Relaxed structures: F-43m GaAs(110) on P63/mmc MoS2(0001)

4 cells of GaAs(110) on 10 of MoS2(0001), with [001] along [1-100]; the film is strained by −0.7% and −2.7% in the plane and +1.2% along its normal. The learned potential PET-MAD placed the film on the substrate, for up to three pairs of terminations. DFT then relaxed up to 6 Å on each side of the interface, with the rest of the substrate held and the rest of the film rigid, and the same atoms of each slab alone.

The interface (48 As, 48 Ga, 40 Mo and 80 S atoms), relaxed in r2SCAN+rVV10:
216
Lattice="0 5.4989 0 -15.8738 0 0 0 0 61.44" pbc="T T F"
S -14.288 0.918 6.965
S -11.113 0.918 6.965
S -7.938 0.918 6.965
S -4.763 0.918 6.965
S -1.589 0.918 6.965
S -12.7 3.667 6.965
S -9.525 3.667 6.965
S -6.351 3.667 6.965
S -3.176 3.667 6.965
S -0.001 3.667 6.965
Mo -12.701 1.833 8.521
Mo -9.527 1.833 8.521
Mo -6.352 1.833 8.521
Mo -3.177 1.833 8.521
Mo -0.002 1.833 8.521
Mo -14.289 4.583 8.521
Mo -11.114 4.583 8.521
Mo -7.939 4.583 8.521
Mo -4.764 4.583 8.521
Mo -1.59 4.583 8.521
S -14.289 0.918 10.076
S -11.114 0.918 10.076
S -7.939 0.918 10.076
S -4.764 0.918 10.076
S -1.589 0.918 10.076
S -12.701 3.668 10.076
S -9.526 3.668 10.076
S -6.352 3.668 10.076
S -3.177 3.668 10.076
S -0.002 3.668 10.076
S -12.699 1.833 13.126
S -9.524 1.833 13.126
S -6.349 1.833 13.126
S -3.175 1.833 13.126
S 0 1.833 13.126
S -14.287 4.582 13.126
S -11.112 4.582 13.126
S -7.937 4.582 13.126
S -4.762 4.582 13.126
S -1.587 4.582 13.126
Mo -14.287 0.916 14.682
Mo -11.112 0.916 14.682
Mo -7.937 0.916 14.682
Mo -4.762 0.916 14.682
Mo -1.587 0.916 14.682
Mo -12.699 3.666 14.682
Mo -9.524 3.666 14.682
Mo -6.349 3.666 14.682
Mo -3.175 3.666 14.682
Mo 0 3.666 14.682
S -12.699 1.833 16.237
S -9.524 1.833 16.237
S -6.349 1.833 16.237
S -3.175 1.833 16.237
S 0 1.833 16.237
S -14.287 4.582 16.237
S -11.112 4.582 16.237
S -7.937 4.582 16.237
S -4.762 4.582 16.237
S -1.587 4.582 16.237
S -14.287 0.916 19.327
S -11.112 0.916 19.327
S -7.937 0.916 19.327
S -4.762 0.916 19.327
S -1.587 0.916 19.327
S -12.699 3.666 19.327
S -9.524 3.666 19.327
S -6.349 3.666 19.327
S -3.175 3.666 19.327
S 0 3.666 19.327
Mo -12.699 1.833 20.883
Mo -9.524 1.833 20.883
Mo -6.349 1.833 20.883
Mo -3.175 1.833 20.883
Mo 0 1.833 20.883
Mo -14.287 4.582 20.883
Mo -11.112 4.582 20.883
Mo -7.937 4.582 20.883
Mo -4.762 4.582 20.883
Mo -1.587 4.582 20.883
S -14.287 0.916 22.439
S -11.112 0.916 22.439
S -7.937 0.916 22.439
S -4.762 0.916 22.439
S -1.587 0.916 22.439
S -12.699 3.666 22.439
S -9.524 3.666 22.439
S -6.349 3.666 22.439
S -3.175 3.666 22.439
S 0 3.666 22.439
S -12.699 1.84 25.49
S -9.525 1.834 25.484
S -6.349 1.83 25.48
S -3.173 1.833 25.483
S 0.001 1.839 25.49
S -14.286 4.587 25.494
S -11.112 4.581 25.492
S -7.937 4.57 25.49
S -4.76 4.569 25.49
S -1.586 4.58 25.492
Mo -14.286 0.925 27.044
Mo -11.11 0.92 27.04
Mo -7.935 0.911 27.031
Mo -4.762 0.91 27.031
Mo -1.588 0.919 27.039
Mo -15.872 3.669 27.05
Mo -12.699 3.67 27.05
Mo -9.525 3.661 27.049
Mo -6.349 3.655 27.049
Mo -3.172 3.659 27.049
S -12.694 1.834 28.606
S -9.515 1.822 28.595
S -6.348 1.814 28.586
S -3.182 1.821 28.593
S -0.004 1.833 28.605
S -14.285 4.597 28.595
S -11.113 4.592 28.597
S -7.938 4.581 28.601
S -4.76 4.58 28.602
S -1.584 4.59 28.598
As -14.339 3.273 31.732
As -10.376 3.276 31.74
As -6.402 3.285 31.748
As -2.428 3.279 31.74
Ga -12.358 4.474 32.393
Ga -8.391 4.475 32.39
Ga -4.414 4.475 32.39
Ga -0.446 4.475 32.392
Ga -14.338 2.147 33.929
Ga -10.368 2.144 33.929
Ga -6.4 2.144 33.929
Ga -2.434 2.145 33.929
As -12.355 0.739 34.029
As -8.386 0.738 34.029
As -4.415 0.739 34.029
As -0.447 0.74 34.029
As -14.338 3.46 36.011
As -10.37 3.459 36.011
As -6.401 3.459 36.012
As -2.432 3.459 36.012
Ga -12.354 4.858 36.05
Ga -8.385 4.856 36.05
Ga -4.416 4.857 36.049
Ga -0.448 4.858 36.05
As -12.354 0.73 38.052
As -8.386 0.73 38.052
As -4.417 0.73 38.052
As -0.449 0.73 38.052
Ga -14.339 2.119 38.052
Ga -10.37 2.119 38.052
Ga -6.402 2.119 38.052
Ga -2.433 2.119 38.052
As -14.338 3.48 40.074
As -10.37 3.48 40.074
As -6.402 3.48 40.074
As -2.433 3.48 40.074
Ga -12.354 4.869 40.074
Ga -8.386 4.869 40.074
Ga -4.418 4.869 40.074
Ga -0.449 4.869 40.074
As -12.354 0.73 42.096
As -8.386 0.73 42.096
As -4.417 0.73 42.096
As -0.449 0.73 42.096
Ga -14.339 2.119 42.096
Ga -10.37 2.119 42.096
Ga -6.402 2.119 42.096
Ga -2.433 2.119 42.096
As -14.338 3.48 44.119
As -10.37 3.48 44.119
As -6.402 3.48 44.119
As -2.433 3.48 44.119
Ga -12.354 4.869 44.119
Ga -8.386 4.869 44.119
Ga -4.418 4.869 44.119
Ga -0.449 4.869 44.119
As -12.354 0.73 46.141
As -8.386 0.73 46.141
As -4.417 0.73 46.141
As -0.449 0.73 46.141
Ga -14.339 2.119 46.141
Ga -10.37 2.119 46.141
Ga -6.402 2.119 46.141
Ga -2.433 2.119 46.141
As -14.338 3.48 48.163
As -10.37 3.48 48.163
As -6.402 3.48 48.163
As -2.433 3.48 48.163
Ga -12.354 4.869 48.163
Ga -8.386 4.869 48.163
Ga -4.418 4.869 48.163
Ga -0.449 4.869 48.163
As -12.356 0.705 50.202
As -8.387 0.705 50.202
As -4.419 0.705 50.202
As -0.45 0.705 50.202
Ga -14.339 2.104 50.163
Ga -10.371 2.104 50.163
Ga -6.403 2.104 50.163
Ga -2.434 2.104 50.163
As -14.342 3.482 52.18
As -10.373 3.482 52.18
As -6.405 3.482 52.18
As -2.437 3.482 52.18
Ga -12.357 4.883 52.295
Ga -8.388 4.883 52.295
Ga -4.42 4.883 52.295
Ga -0.451 4.883 52.295
Ga -14.346 1.709 53.81
Ga -10.378 1.709 53.81
Ga -6.409 1.709 53.81
Ga -2.441 1.709 53.81
As -12.362 0.523 54.487
As -8.394 0.523 54.487
As -4.425 0.523 54.487
As -0.457 0.523 54.487

The strained slab of F-43m GaAs(110) alone (48 As and 48 Ga atoms), relaxed in r2SCAN+rVV10:
96
Lattice="0 5.4989 0 -15.8738 0 0 0 0 35.84" pbc="T T F"
As -14.338 3.276 6.538
As -10.37 3.276 6.538
As -6.402 3.277 6.538
As -2.433 3.277 6.538
Ga -12.354 4.459 7.222
Ga -8.386 4.459 7.222
Ga -4.418 4.459 7.222
Ga -0.449 4.459 7.222
Ga -14.337 2.139 8.729
Ga -10.369 2.139 8.729
Ga -6.4 2.139 8.729
Ga -2.432 2.139 8.729
As -12.353 0.734 8.847
As -8.385 0.734 8.847
As -4.416 0.734 8.847
As -0.448 0.734 8.847
As -14.337 3.454 10.819
As -10.368 3.454 10.819
As -6.4 3.454 10.819
As -2.431 3.454 10.819
Ga -12.352 4.853 10.867
Ga -8.384 4.853 10.867
Ga -4.416 4.853 10.867
Ga -0.447 4.853 10.867
As -12.352 0.729 12.864
As -8.383 0.729 12.864
As -4.415 0.729 12.864
As -0.446 0.729 12.864
Ga -14.336 2.118 12.865
Ga -10.367 2.118 12.865
Ga -6.399 2.118 12.865
Ga -2.431 2.118 12.865
As -14.336 3.478 14.887
As -10.367 3.478 14.887
As -6.399 3.478 14.887
As -2.43 3.478 14.887
Ga -12.352 4.867 14.887
Ga -8.383 4.867 14.887
Ga -4.415 4.867 14.887
Ga -0.446 4.867 14.887
As -12.352 0.729 16.909
As -8.383 0.729 16.909
As -4.415 0.729 16.909
As -0.446 0.729 16.909
Ga -14.336 2.118 16.909
Ga -10.367 2.118 16.909
Ga -6.399 2.118 16.909
Ga -2.431 2.118 16.909
As -14.336 3.478 18.931
As -10.367 3.478 18.931
As -6.399 3.478 18.931
As -2.43 3.478 18.931
Ga -12.352 4.867 18.931
Ga -8.383 4.867 18.931
Ga -4.415 4.867 18.931
Ga -0.446 4.867 18.931
As -12.352 0.729 20.953
As -8.383 0.729 20.953
As -4.415 0.729 20.953
As -0.446 0.729 20.953
Ga -14.336 2.118 20.953
Ga -10.367 2.118 20.953
Ga -6.399 2.118 20.953
Ga -2.431 2.118 20.953
As -14.336 3.478 22.975
As -10.367 3.478 22.975
As -6.399 3.478 22.975
As -2.43 3.478 22.975
Ga -12.352 4.867 22.975
Ga -8.383 4.867 22.975
Ga -4.415 4.867 22.975
Ga -0.446 4.867 22.975
As -12.353 0.703 25.015
As -8.385 0.703 25.015
As -4.416 0.703 25.015
As -0.448 0.703 25.015
Ga -14.337 2.103 24.976
Ga -10.368 2.103 24.976
Ga -6.4 2.103 24.976
Ga -2.432 2.103 24.976
As -14.339 3.481 26.992
As -10.371 3.481 26.992
As -6.402 3.481 26.992
As -2.434 3.481 26.992
Ga -12.354 4.882 27.107
Ga -8.386 4.882 27.107
Ga -4.417 4.882 27.107
Ga -0.449 4.882 27.107
Ga -14.343 1.708 28.622
Ga -10.375 1.708 28.622
Ga -6.407 1.708 28.622
Ga -2.438 1.708 28.622
As -12.359 0.522 29.299
As -8.391 0.522 29.299
As -4.423 0.522 29.299
As -0.454 0.522 29.299
